Relaxed structures: amorphous Ge26Se45Te29

A learned potential made each cell by melting and quenching, and DFT then relaxed it at 0 K.

A cell of the glass, with its volume free (Ge26Se45Te29), relaxed in r2SCAN+rVV10:
100
Lattice="14.7911 0 0 0 14.7911 0 0 0 14.7911" pbc="T T T"
Ge 12.021 10.652 0.104
Ge 11.483 14.244 0.137
Se 14.331 7.833 0.222
Te 9.811 5.337 0.444
Se 10.285 12.198 0.448
Te 6.511 9.71 0.527
Ge 0.758 9.876 0.534
Se 11.101 8.568 0.76
Ge 6.453 12.211 1.213
Ge 7.978 3.602 1.255
Se 13.922 11.385 1.336
Ge 3.309 1.605 1.39
Se 3.315 4.026 1.366
Se 4.13 12.88 1.523
Te 0.979 0.609 1.772
Ge 2.891 7.795 2.127
Te 8.935 9.169 2.071
Se 12.276 14.771 2.306
Se 8.686 1.595 2.439
Se 11.991 3.928 2.356
Se 2.062 9.908 2.546
Se 6.777 4.982 2.794
Se 5.093 1.313 2.945
Ge 10.984 1.887 2.918
Te 1.003 5.959 2.949
Ge 4.865 3.675 3.175
Se 7.553 12.641 3.308
Se 4.551 7.445 3.778
Se 14.066 7.619 3.829
Te 10.29 5.309 4.029
Te 0.807 0.851 4.496
Te 6.919 10.557 4.622
Ge 2.881 6.165 4.936
Te 11.321 11.412 4.943
Te 14.441 13.151 4.853
Se 4.231 11.299 5.019
Te 9.637 9.131 5.184
Se 11.251 1.535 5.266
Se 3.826 4.026 5.304
Te 14.153 4.115 5.706
Ge 11.522 3.854 5.804
Te 7.959 6.381 5.808
Ge 14.221 6.704 6.034
Te 8.322 2.171 6.619
Te 1.368 11.821 6.553
Se 12.169 7.537 6.913
Se 4.272 14.622 6.889
Te 1.793 7.37 6.976
Ge 4.987 12.38 6.967
Te 7.561 12.334 7.168
Ge 11.849 11.642 7.449
Te 5.098 8.984 7.634
Se 14.273 1.147 7.725
Se 11.077 13.868 7.881
Se 6.304 2.827 8.064
Te 10.276 3.541 8.142
Ge 14.212 11.458 8.242
Se 2.476 3.407 8.332
Te 8.696 6.036 8.447
Ge 5.645 0.599 8.672
Se 4.05 11.023 8.773
Se 13.617 4.722 9.048
Se 10.768 10.191 9.034
Ge 12.453 8.505 9.089
Ge 12.793 0.035 9.178
Ge 0.331 2.862 9.172
Se 7.259 13.798 9.322
Se 14.644 9.401 9.379
Te 4.197 6.273 9.723
Te 6.493 7.846 9.796
Se 14.157 13.086 10.234
Ge 3.116 2.634 10.511
Se 4.268 0.577 10.616
Se 12.229 1.612 10.816
Se 8.346 1.758 10.903
Se 11.799 7.192 10.956
Ge 13.627 5.666 11.23
Se 0.901 2.194 11.357
Se 8.033 5.478 11.504
Se 0.955 6.698 11.505
Se 10.255 13.104 11.469
Ge 10.235 0.67 11.773
Te 4.458 4.442 11.811
Ge 12.504 12.637 12.042
Se 12.663 10.367 12.593
Se 5.575 12.789 12.704
Ge 8.689 3.412 12.756
Se 1.774 12.798 13.068
Te 2.368 10.319 13.301
Te 12.812 4.505 13.408
Se 13.453 14.109 13.611
Te 8.073 6.843 13.701
Se 3.68 1.148 13.893
Ge 1.138 6.463 13.862
Se 10.266 1.323 14.081
Ge 3.785 13.549 14.056
Se 6.693 3.025 14.184
Te 7.273 13.92 14.2
Te 3.561 7.287 14.429
Te 0.471 4.039 14.575

A cell of the glass, with its volume free (Ge26Se45Te29), relaxed in r2SCAN+rVV10:
100
Lattice="14.7715 0 0 0 14.7715 0 0 0 14.7715" pbc="T T T"
Ge 11.972 1.474 0.097
Te 4.55 2.711 0.099
Ge 13.456 4.69 0.226
Se 12.758 8.991 0.346
Se 3.402 7.902 0.547
Se 6.933 5.71 0.579
Ge 8.894 7.024 0.589
Se 2.339 14.269 0.613
Se 8.988 9.422 0.82
Ge 2.485 10.072 0.808
Se 4.358 11.517 0.934
Se 10.694 3.361 1.168
Ge 1.752 6.25 1.157
Se 14.106 2.209 1.36
Te 7.909 1.886 1.85
Te 5.369 0.712 1.854
Te 10.473 14.424 1.857
Ge 10.979 8.713 1.956
Se 2.97 4.483 2.237
Ge 14.012 8.952 2.344
Se 10.234 6.519 2.492
Se 1.028 10.496 2.633
Se 12.268 12.791 2.673
Se 7.023 12.931 2.901
Te 14.658 6.516 2.961
Ge 5.388 11.27 3.091
Se 6.353 9.096 3.407
Se 12.242 9.398 3.896
Se 0.815 13.508 4.134
Se 5.946 5.457 4.197
Ge 3.554 5.543 4.32
Se 2.784 7.795 4.342
Ge 8.475 1.546 4.397
Ge 10.995 12.309 4.647
Se 9.324 10.69 4.73
Te 2.952 1.786 4.861
Ge 4.73 8.912 5.124
Te 3.91 11.364 5.28
Ge 7.632 12.457 5.327
Se 9.527 14.216 5.347
Se 6.406 1.49 5.553
Te 0.063 11.539 5.621
Ge 0.945 0.425 5.787
Se 13.613 1.532 5.817
Te 9.791 3.239 5.908
Se 8.861 7.017 5.908
Te 2.388 4.151 6.196
Ge 6.652 6.255 6.32
Se 12.706 6.296 6.536
Te 0.283 7.307 6.576
Te 12.541 12.412 6.753
Ge 7.577 2.732 7.248
Se 5.36 8.032 7.218
Se 1.644 14.162 7.798
Se 6.452 4.671 8.064
Se 11.137 8.984 8.133
Ge 13.271 1.602 8.154
Ge 9.62 7.156 8.154
Te 4.849 0.578 8.585
Te 10.788 1.078 8.73
Ge 12.66 5.348 8.71
Te 3.096 10.564 8.727
Se 8.669 11.868 8.789
Se 10.33 4.973 8.965
Se 14.184 3.598 9.122
Ge 0.41 7.704 9.17
Te 7.369 1.305 9.437
Te 3.204 2.496 9.604
Se 2.433 6.503 9.595
Te 14.54 14.572 9.57
Ge 9.539 9.826 9.697
Se 8.085 7.938 9.785
Te 6.342 11.97 9.814
Te 0.685 10.161 9.938
Se 13.344 6.874 10.406
Te 12.329 12.165 10.653
Te 4.891 9.408 10.854
Te 11.615 0.055 11.157
Se 7.558 4.763 11.531
Se 2.626 13.474 11.511
Ge 3.002 1.075 11.782
Te 2.857 7.532 11.93
Te 10.589 10.451 12.004
Te 12.601 3.628 12.58
Te 6.347 12.069 12.63
Se 5.175 1.449 12.727
Se 4.144 5.443 12.663
Se 1.285 2.315 12.814
Se 8.426 3.133 12.917
Se 6.559 8.554 12.98
Ge 6.392 6.239 13.072
Se 10.233 6.582 13.445
Te 7.838 14.212 13.361
Se 1.487 10.623 13.488
Ge 1.465 13.003 13.544
Ge 10.382 4.24 13.723
Se 14.009 13.907 13.674
Se 0.789 5.472 13.956
Te 10.127 12.898 14.277
Ge 0.58 0.91 14.586

A cell of the glass, with its volume free (Ge26Se45Te29), relaxed in r2SCAN+rVV10:
100
Lattice="14.7589 0 0 0 14.7589 0 0 0 14.7589" pbc="T T T"
Te 3.095 1.089 0.223
Ge 11.708 5.762 0.311
Te 11.47 14.493 0.306
Se 7.306 6.295 0.367
Se 0.507 10.254 0.644
Ge 13.571 11.912 0.67
Se 14.032 14.198 1.022
Se 13.444 7.117 1.145
Se 10.063 9.076 1.615
Te 0.239 5.242 1.882
Se 6.097 9.675 1.866
Se 10.199 5.111 2.022
Se 5.508 13.397 2.093
Te 6.319 2.938 2.261
Ge 6.47 7.372 2.313
Te 2.235 2.293 2.487
Se 4.527 5.999 2.542
Se 12.327 11.274 2.596
Ge 11.014 13.252 2.604
Te 8.627 1.519 2.69
Se 2.473 12.748 2.747
Ge 1.288 10.713 2.838
Se 8.963 12.192 2.957
Ge 9.975 7.216 3.091
Se 2.538 8.724 3.132
Ge 7.467 14.019 3.136
Se 13.587 3.809 3.585
Se 7.885 7.258 4.236
Se 11.798 0.027 4.272
Te 3.969 1.035 4.42
Te 11.974 7.586 4.702
Ge 4.497 5.624 4.894
Se 0.176 11.209 4.935
Se 10.224 3.788 5.123
Ge 12.263 5.023 5.129
Ge 2.237 12.467 5.108
Te 2.121 4.711 5.235
Ge 3.055 8.998 5.449
Se 6.626 13.8 5.399
Se 6.364 4.253 5.552
Se 4.01 11.115 5.974
Se 4.903 7.628 6.106
Te 2.173 0.006 6.306
Ge 10.585 14.479 6.308
Ge 5.551 2.209 6.66
Te 8.054 0.587 6.826
Te 0.84 8.468 6.756
Te 11.669 10.159 6.782
Se 7.813 10.622 7.088
Ge 10.896 3.358 7.354
Se 12.755 4.866 7.482
Se 9.042 6.857 7.481
Se 11.84 1.21 7.702
Ge 2.509 4.776 7.809
Ge 9.508 9.149 7.895
Te 11.161 12.546 8.067
Se 1.301 2.784 8.381
Te 5.048 4.334 8.561
Se 9.01 3.531 8.821
Se 14.724 14.241 8.823
Te 1.792 7.047 8.914
Ge 6.93 11.249 9.199
Se 5.249 12.892 9.187
Ge 9.447 5.759 9.571
Te 14.715 9.942 9.968
Te 2.469 11.138 10.047
Se 5.891 9.254 10.057
Se 9.98 9.192 10.249
Ge 1.568 13.565 10.43
Ge 2.173 2.398 10.562
Te 13.036 13.243 10.642
Se 3.365 0.34 10.741
Te 7.036 1.219 10.652
Te 11.85 5.446 10.67
Se 8.437 12.201 10.74
Te 3.948 4.226 11.123
Ge 7.841 8.513 11.075
Se 7.697 6.172 11.215
Ge 6.456 13.501 11.297
Se 11.14 1.435 11.594
Te 0.17 5.026 11.749
Se 0.326 2.523 12.091
Ge 8.878 1.343 12.431
Ge 11.003 3.632 12.432
Te 13.675 9.341 12.433
Se 0.207 13.672 12.366
Te 2.54 8.191 12.723
Se 8.769 3.607 13.245
Se 10.605 6.963 13.296
Se 7.967 9.72 13.289
Te 12.062 11.545 13.286
Se 4.901 7.351 13.509
Se 4.202 11.21 13.68
Te 1.82 5.772 13.874
Se 8.695 14.332 13.934
Te 5.996 13.13 14.048
Se 12.477 3.671 14.308
Ge 5.622 9.475 14.306
Te 5.426 2.55 14.454
Ge 8.949 7.933 14.65

A cell of the glass, with its volume free (Ge26Se45Te29), relaxed in r2SCAN+rVV10:
100
Lattice="14.8415 0 0 0 14.8415 0 0 0 14.8415" pbc="T T T"
Ge 12.351 6.207 0.264
Se 13.687 4.249 0.365
Se 10.074 5.534 0.543
Ge 0.099 8.28 0.517
Te 0.331 10.903 0.596
Se 3.561 9.905 0.886
Ge 4.889 0.328 1.091
Ge 1.054 4.916 1.103
Se 2.552 0.674 1.496
Te 11.195 0.675 1.63
Ge 5.313 8.488 1.674
Ge 4.937 11.635 1.748
Se 1.731 7.083 1.808
Se 12.975 7.819 1.844
Te 7.142 10.344 2.146
Se 8.326 3.053 2.187
Te 9.749 13.412 2.593
Se 6.282 0.264 3.031
Se 11.964 12.135 2.992
Te 1.443 3.412 3.225
Ge 10.28 2.418 3.384
Se 4.943 3.798 3.464
Se 7.892 6.398 3.622
Se 11.842 4.227 3.693
Se 4.29 7.743 3.72
Se 3.695 12.209 3.706
Se 10.359 8.573 3.912
Ge 7.254 4.111 3.992
Se 0.307 13.838 4.088
Te 13.241 0.572 4.592
Ge 11.602 10.46 4.627
Ge 4.994 13.955 4.636
Se 13.932 9.967 4.919
Ge 6.201 7.282 5.005
Te 1.676 5.058 5.423
Te 9.335 1.254 5.502
Te 2.996 0.714 5.578
Ge 4.159 4.286 5.655
Ge 14.656 12.103 5.704
Ge 9.253 8.943 6.007
Se 6.91 9.311 6.022
Se 8.196 3.456 6.113
Te 12.447 4.192 6.144
Se 6.681 13.577 6.245
Se 10.321 11.009 6.554
Se 1.949 11.622 6.643
Te 14.519 2.152 6.663
Se 5.604 5.826 6.805
Se 4.388 2.296 7.054
Se 13.158 12.919 7.337
Te 12.173 7.339 7.417
Se 9.608 7.123 7.455
Ge 2.094 13.792 7.589
Te 0.738 7.979 7.665
Te 5.501 11.934 7.853
Ge 14.627 14.633 8.171
Ge 0.325 3.963 8.844
Te 2.143 5.875 8.839
Se 4.262 9.018 9.01
Se 11.337 1.827 9.138
Te 4.032 13.74 9.333
Se 7.781 0.671 9.533
Se 10.416 12.901 9.635
Se 12.127 8.427 9.722
Te 14.621 9.328 9.824
Te 1.851 2.246 10.163
Se 13.435 4.866 10.27
Te 6.279 7.612 10.282
Ge 10.011 0.294 10.383
Se 14.249 13.997 10.445
Te 2.926 10.198 10.813
Ge 12.672 2.736 10.911
Se 9.357 9.626 11.019
Te 5.41 3.691 11.207
Te 8.758 6.118 11.26
Ge 14.629 1.287 11.407
Te 6.688 14.275 11.431
Ge 10.691 11.562 11.569
Te 8.167 3.545 12.03
Se 12.953 11.274 12.16
Ge 5.333 1.456 12.493
Se 2.926 8.258 12.476
Se 3.252 0.316 12.594
Ge 5.307 8.284 12.65
Se 12.251 7.177 12.93
Se 5.979 10.575 12.905
Te 10.261 0.496 12.982
Te 11.205 3.109 13.038
Ge 8.302 10.214 13.074
Se 0.181 7.27 13.288
Ge 9.91 7.012 13.488
Se 9.455 12.282 13.493
Se 14.694 0.879 13.77
Te 2.562 4.165 13.929
Ge 2.075 1.639 14.192
Se 6.033 2.003 14.72
Te 5.751 6.664 14.672
Se 8.946 8.746 14.794
Te 12.565 11.313 14.776
Se 5.064 13.132 14.756

A cell of the glass, with its volume free (Ge26Se45Te29), relaxed in r2SCAN+rVV10:
100
Lattice="14.8454 0 0 0 14.8454 0 0 0 14.8454" pbc="T T T"
Se 3.241 2.725 0.22
Te 0.612 10.746 0.35
Ge 4.468 0.672 0.553
Se 3.285 6.477 0.556
Se 5.684 12.127 0.619
Ge 12.862 11.247 0.708
Ge 8.033 12.425 0.812
Se 14.245 3.133 1.064
Ge 14.409 8.418 1.055
Ge 5.514 5.838 1.175
Ge 11.916 3.295 1.428
Se 9.331 10.561 1.54
Te 12.088 13.51 1.524
Se 1.117 14.739 1.551
Se 11.607 5.663 1.822
Te 7.084 7.778 1.99
Se 12.408 9.294 2.038
Se 8.429 14.445 2.035
Se 5.755 3.758 2.374
Ge 2.79 7.543 2.636
Te 8.251 3.891 2.813
Se 4.842 0.291 2.892
Se 3.708 9.726 2.887
Se 0.486 7.537 3.065
Ge 2.528 0.576 3.375
Ge 14.692 3.055 3.398
Te 11.261 1.96 3.626
Se 2.2 2.932 3.633
Ge 5.362 8.345 3.945
Se 7.103 11.819 4.122
Ge 8.845 13.465 4.201
Se 13.602 1.152 4.324
Se 3.949 6.474 4.412
Te 11.331 12.657 4.476
Te 13.96 5.142 4.744
Te 9.919 8.975 4.722
Te 8.66 5.719 4.807
Se 1.837 14.286 5.337
Ge 7.916 10.299 5.757
Te 8.293 0.469 5.974
Se 4.937 1.851 6.089
Se 6.022 8.914 6.158
Ge 3.589 0.033 6.854
Se 2.221 4.268 6.863
Te 13.104 3.673 6.964
Te 11.43 9.087 7.017
Ge 10.842 11.663 6.989
Se 4.669 12.779 7.029
Se 10.601 0.432 7.125
Te 8.617 4.001 7.063
Se 0.452 7.597 7.173
Se 8.489 11.515 7.713
Ge 3.859 2.938 7.929
Se 11.887 5.645 7.962
Se 0.866 11.154 8.208
Ge 1.774 6.032 8.358
Ge 13.727 6.929 8.832
Se 11.999 12.76 8.795
Se 2.907 0.987 8.926
Te 8.421 6.047 9.01
Se 3.742 7.162 9.02
Te 10.114 2.043 9.166
Se 5.65 3.85 9.195
Ge 13.657 11.194 9.416
Ge 4.887 12.509 9.356
Se 5.314 10.223 9.654
Te 14.207 1.475 10.075
Se 0.3 5.552 10.161
Te 12.652 8.869 10.258
Se 6.791 13.464 10.45
Ge 4.483 5.477 10.475
Ge 1.667 11.322 10.469
Te 8.903 9.85 10.677
Se 3.102 13.175 10.745
Te 9.362 4.64 11.178
Ge 6.771 11.242 11.353
Se 14.501 12.185 11.428
Te 9.971 0.433 11.454
Se 13.015 3.227 11.498
Se 2.148 9.284 11.533
Se 2.788 4.45 11.804
Se 5.431 1.434 12.013
Se 5.872 6.739 11.977
Te 0.967 0.852 12.19
Te 11.615 6.004 12.464
Ge 14.745 9.392 12.581
Ge 11.904 1.574 12.824
Se 8.71 8.724 12.964
Ge 4.387 3.28 13.088
Te 5.29 10.606 13.442
Se 12.051 10.604 13.364
Se 8.852 12.608 13.421
Te 6.542 4.925 13.651
Te 13.698 14.755 13.796
Te 14.586 6.849 13.869
Te 6.74 0.951 14.138
Ge 9.821 10.515 14.051
Se 10.495 2.563 14.507
Te 10.19 6.587 14.775
Te 2.782 13.611 14.825

A cell of the glass, with its volume free (Ge26Se45Te29), relaxed in r2SCAN+rVV10:
100
Lattice="14.7782 0 0 0 14.7782 0 0 0 14.7782" pbc="T T T"
Se 14.701 9 0.172
Ge 3.652 10.376 0.224
Te 13.773 11.397 0.276
Ge 9.515 7.46 0.519
Se 9.664 12.077 0.486
Te 0.02 5.601 0.622
Se 5.643 11.648 0.561
Te 13.994 2.9 0.714
Te 3.707 4.746 0.656
Ge 11.382 10.427 0.753
Te 4.784 2.349 1.356
Ge 8.504 1.84 1.729
Se 8.057 8.927 1.668
Se 7.471 14.506 1.953
Se 10.822 2.146 2.05
Se 2.224 10.3 2.125
Se 10.653 6.287 2.269
Se 6.799 5.548 2.717
Te 1.003 1.727 2.937
Ge 6.778 3.168 2.862
Te 3.789 13.69 2.881
Se 11.433 9.647 3.03
Te 0.141 6.014 3.292
Se 5.3 8.395 3.595
Se 11.554 13.53 3.566
Ge 8.914 5.792 3.772
Ge 3.67 10.081 3.985
Te 2.576 4.997 4.133
Ge 10.658 11.478 4.333
Se 8.269 11.615 4.26
Te 7.76 14.102 4.482
Se 4.79 12.102 4.586
Te 3.108 0.76 4.804
Te 13.785 1.775 4.791
Se 9.939 3.969 4.813
Ge 3.818 7.151 4.95
Se 0.445 12.645 4.911
Se 6.369 2.377 5.08
Ge 13.274 14 5.131
Se 12.35 6.78 5.504
Se 8.451 7.644 5.459
Se 2.366 8.905 5.628
Ge 8.361 3.02 6.29
Ge 10.729 8.183 6.489
Se 4.971 5.829 6.583
Te 11.338 10.713 6.747
Te 1.689 13.915 6.72
Te 9.781 1.085 7.094
Se 5.401 10.393 7.164
Se 12.878 3.978 7.27
Ge 7.132 6.507 7.298
Se 12.4 13.68 7.331
Se 5.633 14.33 7.419
Ge 12.826 6.28 7.875
Se 0.033 7.668 8.012
Se 7.975 4.469 8.137
Ge 6.173 12.229 8.437
Te 3.208 2.651 8.493
Se 2.026 4.924 8.501
Te 14.429 12.28 8.509
Se 10.871 7.423 8.754
Se 8.513 12.249 8.795
Te 13.606 2.259 9.052
Se 1.737 10.197 9.129
Ge 4.045 10.107 9.16
Te 6.35 0.92 9.451
Te 7.235 7.943 9.496
Te 10.513 0.787 10.046
Ge 0.379 4.098 10.011
Se 4.768 7.95 10.035
Ge 8.344 14.125 10.23
Ge 0.006 7.662 10.365
Se 5.01 11.873 10.453
Se 13.488 5.676 10.741
Te 14.343 13.708 10.907
Ge 3.351 2.318 11.1
Se 13.679 9.532 11.305
Se 11.021 11.583 11.604
Ge 11.794 13.875 11.698
Se 1.871 7.444 11.825
Te 3.138 14.604 11.797
Se 1.569 3.65 12.044
Te 9.585 5.328 12.03
Se 5.4 2.973 12.157
Se 7.73 13.641 12.489
Se 7.863 9.761 12.576
Ge 0.77 9.348 12.766
Te 4.912 5.303 12.941
Te 2.35 11.385 12.984
Ge 9.108 11.771 12.964
Ge 14.503 1.668 13.055
Te 11.707 4.184 13.366
Se 8.136 6.044 13.99
Se 8.36 2.063 14.14
Se 11.237 8.524 14.094
Te 1.863 0.452 14.161
Te 12.327 14.667 14.217
Ge 10.72 2.038 14.441
Se 4.722 8.311 14.379
Ge 6.7 9.619 14.629
